Relaxed structures from a DFT study of Be on Ga's site at the Ga core of the 30° Shockley partial in GaAs (F-43m)

They can include metastable forms and reference structures, such as a clean host or a free molecule. Learned potentials proposed many of the starting structures, and made any amorphous part.

The defect in the dipole's cell (As288BeGa287, charge +1), relaxed in r2SCAN:
576
Lattice="21.4436 -19.6645 0.9696 20.3312 19.6645 -0.8532 0 0 16.0337" pbc="T T T"
As 12.493 9.402 -0.357
Ga 28.731 10.212 -0.283
As 17.196 6.133 -0.179
Ga 26.465 6.937 -0.201
As 19.488 9.395 -0.164
As 26.429 9.388 -0.208
Ga 14.827 10.211 -0.234
Ga 21.805 10.207 -0.158
As 14.851 12.676 -0.214
Ga 24.115 13.476 -0.154
As 21.919 2.853 -0.06
Ga 17.263 3.682 -0.111
Ga 24.223 3.671 -0.087
As 24.157 6.123 -0.144
Ga 19.516 6.942 -0.146
As 21.804 12.662 -0.128
Ga 17.184 13.486 -0.138
As 17.243 15.946 -0.056
As 24.135 15.93 -0.082
Ga 19.578 16.778 -0.028
As 12.97 -0.459 0.144
As 19.737 -0.414 0.078
Ga 15.216 0.412 0.059
Ga 22.041 0.402 0.066
Ga 12.989 -2.92 0.288
Ga 26.88 -2.847 0.251
As 29.293 -6.944 0.407
As 31.634 -3.6 0.397
Ga 10.73 -6.307 0.468
Ga 31.62 -6.089 0.501
As 10.758 -3.898 0.475
As 8.395 -7.016 0.596
Ga 6.099 -2.905 0.715
Ga 33.992 -2.877 0.812
As 6.136 -0.43 0.855
Ga 3.898 0.44 0.96
As 34.266 -0.411 1.14
As 41.204 -0.422 1.096
Ga 38.917 0.423 1.15
As 4.217 2.882 1.198
Ga 6.58 3.682 1.265
Ga 34.489 3.78 1.44
As 6.635 6.139 1.369
As 32.153 3.103 1.515
As 34.53 6.212 1.505
Ga 32.21 0.734 1.554
Ga 8.981 6.921 1.56
Ga 29.942 6.953 1.625
Ga 11.326 10.24 1.622
As 11.428 2.807 1.685
As 13.689 6.127 1.725
As 29.902 9.402 1.691
As 9.582 -0.624 1.763
Ga 13.745 3.671 1.802
Ga 27.699 3.687 1.789
As 27.635 6.139 1.795
Ga 16.017 6.944 1.809
As 15.999 9.402 1.784
As 22.962 9.389 1.843
Ga 18.325 10.211 1.837
Ga 25.272 10.2 1.803
As 25.263 12.652 1.832
As 18.437 2.857 1.918
As 25.403 2.862 1.917
Ga 20.748 3.673 1.929
As 20.681 6.124 1.867
Ga 22.993 6.937 1.856
As 18.338 12.669 1.867
Ga 20.659 13.485 1.887
As 30.155 -0.391 2.049
Ga 25.547 0.415 2.036
As 20.706 15.942 1.967
Ga 23.024 16.773 1.951
As 16.282 -0.416 2.118
As 23.245 -0.416 2.07
Ga 11.766 0.394 2.077
Ga 18.581 0.409 2.078
As 18.726 -16.781 2.19
Ga 21.044 -15.952 2.165
As 21.107 -13.498 2.244
As 21.054 -3.681 2.198
Ga 16.412 -2.869 2.22
Ga 23.366 -2.866 2.203
Ga 16.504 -12.657 2.294
Ga 23.429 -12.682 2.258
As 16.505 -10.212 2.327
As 23.453 -10.224 2.289
Ga 18.814 -9.399 2.286
Ga 25.779 -9.412 2.336
As 25.776 -6.951 2.313
As 18.794 -6.948 2.274
Ga 14.156 -6.16 2.349
Ga 21.107 -6.134 2.26
As 14.119 -3.706 2.307
As 28.076 -3.668 2.299
Ga 28.103 -6.134 2.386
Ga 9.556 -3.013 2.405
Ga 30.409 -2.845 2.351
As 30.447 -10.266 2.489
Ga 11.874 -9.445 2.455
As 11.863 -7.002 2.492
As 32.788 -6.945 2.542
Ga 7.236 -6.206 2.611
Ga 35.128 -6.162 2.75
As 7.25 -3.761 2.665
Ga 7.491 0.409 2.743
As 35.172 -3.693 2.825
Ga 37.526 -2.887 2.921
As 2.825 -0.427 2.969
Ga 0.543 0.422 3.025
As 37.708 -0.421 3.125
Ga 35.445 0.478 3.18
As 7.795 2.823 3.258
As 35.595 2.921 3.424
Ga 33.385 6.983 3.54
Ga 10.17 3.581 3.611
Ga 31.06 3.779 3.624
As 10.163 6.066 3.598
As 31.069 6.209 3.663
Ga 12.492 6.923 3.704
As 12.493 9.399 3.654
Ga 28.743 10.21 3.705
As 14.93 2.852 3.85
As 28.81 2.9 3.849
As 17.191 6.125 3.83
Ga 26.467 6.948 3.796
As 19.489 9.394 3.843
As 26.434 9.397 3.796
Ga 14.824 10.216 3.775
Ga 21.808 10.209 3.85
As 14.842 12.683 3.799
As 21.927 2.856 3.941
Ga 17.255 3.671 3.901
Ga 24.229 3.677 3.911
As 24.162 6.127 3.859
Ga 19.513 6.938 3.862
As 21.816 12.666 3.879
Ga 17.176 13.488 3.87
Ga 24.131 13.485 3.852
As 24.179 15.944 3.923
Ga 28.958 0.47 4.025
As 17.225 15.948 3.953
Ga 19.557 16.776 3.98
As 19.775 -0.417 4.072
As 26.691 -0.42 4.081
Ga 15.06 0.407 4.092
Ga 22.069 0.406 4.055
As 22.181 -16.782 4.162
Ga 24.513 -15.954 4.178
Ga 17.586 -15.943 4.209
As 17.582 -3.69 4.22
As 24.546 -3.686 4.231
Ga 19.884 -2.868 4.191
As 12.735 -0.438 4.199
As 17.638 -13.491 4.286
As 24.582 -13.5 4.266
Ga 19.954 -12.676 4.256
Ga 26.915 -12.691 4.332
As 19.968 -10.221 4.288
Ga 15.348 -9.414 4.344
Ga 22.286 -9.407 4.29
As 15.329 -6.965 4.338
As 22.272 -6.952 4.274
Ga 17.633 -6.142 4.279
Ga 24.593 -6.142 4.302
Ga 12.942 -2.887 4.299
Ga 26.867 -2.871 4.27
As 13.048 -10.246 4.428
As 26.947 -10.229 4.355
As 29.291 -6.947 4.42
As 31.639 -3.618 4.433
Ga 29.281 -9.422 4.466
Ga 10.672 -6.145 4.482
Ga 31.622 -6.107 4.517
As 10.638 -3.665 4.497
As 8.387 -7.004 4.597
Ga 6.169 -2.906 4.717
Ga 33.997 -2.883 4.834
As 6.411 -0.442 4.814
Ga 4.085 0.414 4.931
As 41.124 -0.422 5.106
As 34.265 -0.417 5.168
Ga 38.836 0.427 5.169
As 4.246 2.87 5.196
Ga 6.596 3.672 5.258
As 6.645 6.133 5.366
Ga 34.53 3.779 5.484
As 34.531 6.21 5.538
Ga 8.986 6.921 5.562
Ga 11.327 10.24 5.633
Ga 32.198 0.672 5.654
As 11.387 2.782 5.716
As 32.209 3.051 5.67
As 13.678 6.11 5.739
Ga 29.91 6.988 5.69
As 29.895 9.427 5.701
Ga 13.726 3.646 5.82
As 27.617 6.149 5.805
Ga 16.01 6.934 5.817
As 15.996 9.395 5.789
As 22.962 9.386 5.85
Ga 18.324 10.208 5.843
Ga 25.271 10.195 5.812
As 25.258 12.644 5.844
As 18.444 2.857 5.922
As 25.373 2.857 5.932
Ga 20.755 3.672 5.934
Ga 27.654 3.703 5.862
As 20.684 6.123 5.873
Ga 22.996 6.934 5.863
As 18.339 12.666 5.869
Ga 20.661 13.486 5.889
Ga 23.03 16.779 5.942
Ga 18.6 0.408 6.049
As 20.711 15.943 5.961
As 16.308 -0.422 6.065
As 23.209 -0.422 6.083
As 30.12 -0.414 6.08
Ga 25.499 0.408 6.061
As 18.706 -16.78 6.201
Ga 21.03 -15.952 6.174
As 21.046 -3.686 6.211
Ga 16.414 -2.873 6.212
Ga 23.357 -2.873 6.214
As 21.099 -13.498 6.254
Ga 16.508 -12.659 6.311
Ga 23.421 -12.679 6.268
As 16.503 -10.212 6.343
As 23.448 -10.223 6.298
Ga 18.813 -9.402 6.299
Ga 25.775 -9.415 6.347
As 18.79 -6.95 6.288
As 25.771 -6.955 6.324
Ga 14.162 -6.163 6.343
Ga 21.102 -6.139 6.272
As 14.122 -3.71 6.284
As 28.063 -3.678 6.317
Ga 11.629 0.381 6.274
Ga 11.878 -9.447 6.432
As 11.866 -7.006 6.432
Ga 28.099 -6.144 6.4
Ga 30.398 -2.869 6.383
As 30.449 -10.267 6.496
As 32.787 -6.946 6.56
Ga 7.231 -6.221 6.627
Ga 9.524 -3.012 6.622
As 7.227 -3.78 6.709
Ga 35.123 -6.149 6.767
As 35.162 -3.68 6.858
Ga 37.518 -2.882 6.936
As 2.855 -0.417 6.903
Ga 7.351 0.43 6.942
Ga 0.563 0.422 6.972
As 37.666 -0.417 7.159
As 9.517 -0.618 7.253
Ga 35.38 0.464 7.292
As 7.758 2.849 7.286
As 35.596 2.912 7.473
Ga 10.149 3.598 7.633
As 10.155 6.077 7.609
Ga 33.373 7.008 7.57
Ga 31.043 3.785 7.74
As 31.061 6.216 7.687
Ga 12.489 6.926 7.713
As 12.494 9.401 7.663
Ga 28.728 10.213 7.723
As 17.198 6.132 7.836
Ga 26.457 6.941 7.823
As 26.427 9.389 7.808
Ga 14.827 10.214 7.781
As 14.85 12.68 7.802
As 14.953 2.85 7.857
As 28.794 2.893 7.872
Ga 17.267 3.68 7.905
Ga 24.218 3.672 7.937
As 24.154 6.122 7.872
Ga 19.518 6.94 7.87
As 19.489 9.394 7.851
Ga 21.807 10.205 7.858
As 21.805 12.661 7.887
Ga 17.184 13.488 7.874
Ga 24.116 13.475 7.861
As 24.135 15.929 7.932
Ga 28.92 0.454 8.045
As 21.916 2.851 7.956
As 17.243 15.946 7.952
Ga 19.576 16.779 7.982
As 19.735 -0.415 8.089
As 26.655 -0.422 8.078
Ga 15.22 0.412 8.075
Ga 22.037 0.401 8.074
As 22.184 -16.784 8.16
Ga 24.517 -15.958 8.175
Ga 17.583 -15.948 8.232
As 17.566 -3.684 8.231
As 24.535 -3.692 8.24
Ga 19.87 -2.866 8.201
As 12.973 -0.459 8.161
As 17.637 -13.495 8.303
As 24.584 -13.503 8.265
Ga 19.95 -12.679 8.269
Ga 26.92 -12.702 8.334
As 19.967 -10.225 8.299
Ga 22.284 -9.411 8.3
As 15.315 -6.956 8.35
As 22.27 -6.957 8.283
Ga 17.622 -6.137 8.29
Ga 24.588 -6.146 8.312
Ga 12.99 -2.92 8.304
Ga 26.85 -2.87 8.283
As 13.028 -10.211 8.442
As 26.948 -10.238 8.362
Ga 15.339 -9.406 8.357
As 29.29 -6.949 8.432
Ga 29.281 -9.425 8.475
Ga 10.732 -6.308 8.483
Ga 31.619 -6.094 8.529
As 10.759 -3.898 8.491
As 31.643 -3.609 8.453
As 8.395 -7.016 8.606
Ga 6.1 -2.908 8.73
Ga 33.998 -2.804 8.866
As 6.136 -0.432 8.868
Ga 3.898 0.439 8.97
As 41.198 -0.42 9.092
Ga 38.906 0.42 9.148
As 4.218 2.881 9.212
As 34.129 -0.354 9.253
Ga 6.581 3.682 9.281
As 6.635 6.139 9.386
Ga 34.479 3.765 9.518
As 34.525 6.202 9.55
Ga 8.981 6.921 9.577
Ga 11.327 10.243 9.641
As 11.429 2.805 9.702
As 32.183 3.017 9.717
As 13.69 6.126 9.743
Ga 29.902 7.008 9.713
As 29.891 9.442 9.714
As 9.581 -0.625 9.779
Ga 13.746 3.67 9.819
As 27.619 6.142 9.821
Ga 16.018 6.943 9.824
As 16 9.401 9.798
Ga 25.273 10.201 9.824
As 25.263 12.652 9.848
As 18.441 2.857 9.936
As 25.38 2.857 9.949
Ga 27.671 3.69 9.909
As 20.683 6.123 9.885
Ga 22.995 6.935 9.879
As 22.963 9.388 9.86
Ga 18.326 10.212 9.852
As 18.338 12.669 9.88
Ga 20.66 13.486 9.901
As 30.041 -0.408 10.038
Ga 20.753 3.671 9.952
As 20.706 15.943 9.978
Ga 23.024 16.772 9.964
As 16.287 -0.415 10.136
As 23.212 -0.422 10.09
Ga 11.766 0.392 10.094
Ga 18.587 0.409 10.096
Ga 25.501 0.407 10.075
As 18.718 -16.785 10.212
Ga 21.036 -15.956 10.181
As 21.043 -3.687 10.216
Ga 16.414 -2.867 10.237
Ga 23.353 -2.873 10.224
As 21.103 -13.502 10.261
Ga 16.498 -12.661 10.323
Ga 23.425 -12.687 10.275
As 16.502 -10.214 10.348
As 23.447 -10.23 10.307
Ga 18.811 -9.403 10.306
As 18.79 -6.951 10.292
As 25.764 -6.963 10.332
Ga 21.101 -6.139 10.279
As 14.121 -3.703 10.324
As 28.047 -3.687 10.323
Ga 25.772 -9.42 10.354
Ga 14.158 -6.156 10.368
Ga 28.088 -6.145 10.407
Ga 9.556 -3.014 10.422
Ga 30.361 -2.828 10.368
Ga 32.161 0.681 10.419
As 30.448 -10.266 10.507
Ga 11.877 -9.436 10.484
As 11.863 -6.995 10.51
As 32.792 -6.944 10.565
Ga 7.237 -6.21 10.629
As 7.251 -3.764 10.681
Ga 35.132 -6.151 10.766
As 35.187 -3.689 10.844
Ga 7.488 0.409 10.758
Ga 37.543 -2.887 10.936
As 2.827 -0.427 10.977
Ga 0.545 0.422 11.027
As 37.774 -0.432 11.136
Ga 35.498 0.39 11.213
As 7.794 2.822 11.274
As 35.598 2.869 11.469
Ga 10.17 3.58 11.627
As 10.163 6.066 11.614
Ga 33.373 6.996 11.579
As 31.049 6.265 11.709
Ga 12.492 6.923 11.721
As 12.495 9.399 11.671
Ga 28.739 10.218 11.746
Ga 31.101 3.849 11.771
As 17.191 6.126 11.846
Ga 26.468 6.949 11.837
As 26.433 9.399 11.819
Ga 14.826 10.214 11.79
As 14.848 12.678 11.81
As 14.931 2.852 11.867
As 28.848 2.874 11.888
Ga 17.257 3.671 11.918
As 24.163 6.126 11.883
Ga 19.514 6.939 11.88
As 19.489 9.395 11.86
Ga 21.808 10.21 11.868
As 21.815 12.667 11.896
Ga 17.18 13.484 11.887
Ga 24.13 13.486 11.87
As 24.177 15.945 11.94
As 21.929 2.856 11.969
Ga 24.232 3.674 11.955
As 17.235 15.942 11.969
Ga 19.564 16.773 11.996
As 19.775 -0.416 12.097
As 26.638 -0.42 12.109
Ga 15.063 0.408 12.109
Ga 22.068 0.406 12.088
Ga 28.917 0.403 12.058
As 22.182 -16.783 12.175
Ga 17.564 -15.954 12.235
Ga 24.513 -15.955 12.192
As 17.582 -3.688 12.239
Ga 19.883 -2.867 12.212
As 12.737 -0.437 12.217
As 17.637 -13.499 12.307
As 24.583 -13.5 12.282
Ga 19.949 -12.681 12.274
Ga 26.916 -12.689 12.349
As 19.965 -10.225 12.307
Ga 22.281 -9.411 12.307
As 22.266 -6.957 12.292
Ga 17.633 -6.139 12.298
Ga 24.585 -6.147 12.32
As 24.531 -3.693 12.25
Ga 12.942 -2.886 12.317
Ga 26.844 -2.865 12.289
As 26.949 -10.227 12.372
Ga 15.348 -9.408 12.365
As 15.33 -6.96 12.357
As 29.297 -6.939 12.435
As 31.655 -3.586 12.432
As 13.05 -10.235 12.452
Ga 29.283 -9.415 12.483
Ga 10.671 -6.141 12.503
Ga 31.624 -6.073 12.526
As 10.638 -3.662 12.515
As 8.386 -6.998 12.621
Ga 6.168 -2.908 12.734
Ga 34.033 -2.836 12.848
As 6.407 -0.443 12.83
Ga 4.08 0.413 12.947
Ga 32.255 0.739 12.921
As 41.161 -0.426 13.122
As 34.367 -0.413 13.236
Ga 38.886 0.424 13.176
As 4.244 2.87 13.212
Ga 6.594 3.672 13.274
As 6.645 6.134 13.382
Ga 34.448 3.757 13.487
As 34.53 6.197 13.556
Ga 8.986 6.922 13.578
Ga 11.327 10.246 13.646
As 11.386 2.781 13.733
As 29.895 9.426 13.737
As 32.167 3.028 13.784
Ga 13.725 3.646 13.837
As 13.678 6.11 13.755
As 27.628 6.138 13.827
Ga 16.009 6.934 13.834
Ga 29.925 6.985 13.768
As 15.996 9.394 13.806
Ga 25.271 10.197 13.834
As 18.443 2.858 13.942
Ga 27.711 3.681 13.906
As 20.683 6.124 13.892
Ga 22.996 6.935 13.884
As 22.961 9.387 13.869
Ga 18.324 10.207 13.861
As 25.257 12.647 13.863
As 18.339 12.666 13.889
Ga 20.661 13.486 13.908
As 30.268 -0.335 14.021
As 25.405 2.862 13.963
Ga 20.752 3.672 13.956
As 20.711 15.943 13.982
Ga 23.029 16.78 13.962
As 16.308 -0.421 14.085
As 23.218 -0.418 14.119
Ga 18.599 0.409 14.072
Ga 25.509 0.414 14.103
As 18.719 -16.781 14.214
Ga 21.035 -15.951 14.189
As 21.048 -3.684 14.231
Ga 16.414 -2.872 14.231
Ga 23.359 -2.868 14.236
As 21.104 -13.497 14.269
Ga 16.496 -12.662 14.325
Ga 23.423 -12.676 14.284
As 23.452 -10.22 14.315
Ga 18.812 -9.401 14.317
As 18.791 -6.949 14.306
As 25.777 -6.949 14.338
Ga 21.103 -6.136 14.291
As 14.122 -3.709 14.302
As 28.077 -3.661 14.318
Ga 30.392 -2.773 14.343
Ga 11.626 0.38 14.29
As 16.504 -10.214 14.36
Ga 25.777 -9.409 14.363
Ga 14.162 -6.161 14.362
Ga 28.104 -6.125 14.409
As 30.45 -10.265 14.512
Ga 11.873 -9.441 14.457
As 11.866 -7.001 14.451
As 32.79 -6.939 14.566
Ga 9.523 -3.011 14.64
Ga 7.23 -6.219 14.651
As 7.225 -3.778 14.729
Ga 35.131 -6.16 14.778
As 35.185 -3.698 14.856
As 2.858 -0.417 14.927
Ga 37.537 -2.884 14.952
Ga 0.568 0.423 15
Ga 7.346 0.432 14.96
As 37.754 -0.426 15.177
Ga 35.497 0.468 15.224
As 9.513 -0.618 15.27
As 7.756 2.85 15.302
As 35.614 2.915 15.452
Ga 10.148 3.598 15.649
As 10.154 6.077 15.625
Ga 33.32 6.981 15.564
Be 31.073 3.776 15.666
As 31.075 6.042 15.686
Ga 12.488 6.927 15.729
As 14.95 2.85 15.874
As 28.981 2.965 15.873
Ga 29.031 0.527 15.969
As 26.753 -0.393 16.094
As 22.187 -16.782 16.177
Ga 24.52 -15.957 16.193
Ga 17.589 -15.944 16.238
As 17.566 -3.685 16.249
Ga 19.871 -2.866 16.22
As 17.645 -13.491 16.312
As 24.586 -13.501 16.282
Ga 19.955 -12.674 16.283
As 19.974 -10.219 16.314
Ga 22.29 -9.403 16.316
As 22.28 -6.948 16.3
Ga 17.619 -6.139 16.307
Ga 24.6 -6.132 16.326
As 24.559 -3.675 16.256
Ga 26.921 -12.7 16.351
As 26.951 -10.234 16.377
Ga 15.33 -9.415 16.37
As 15.312 -6.962 16.367
As 13.022 -10.231 16.455
Ga 29.283 -9.421 16.489
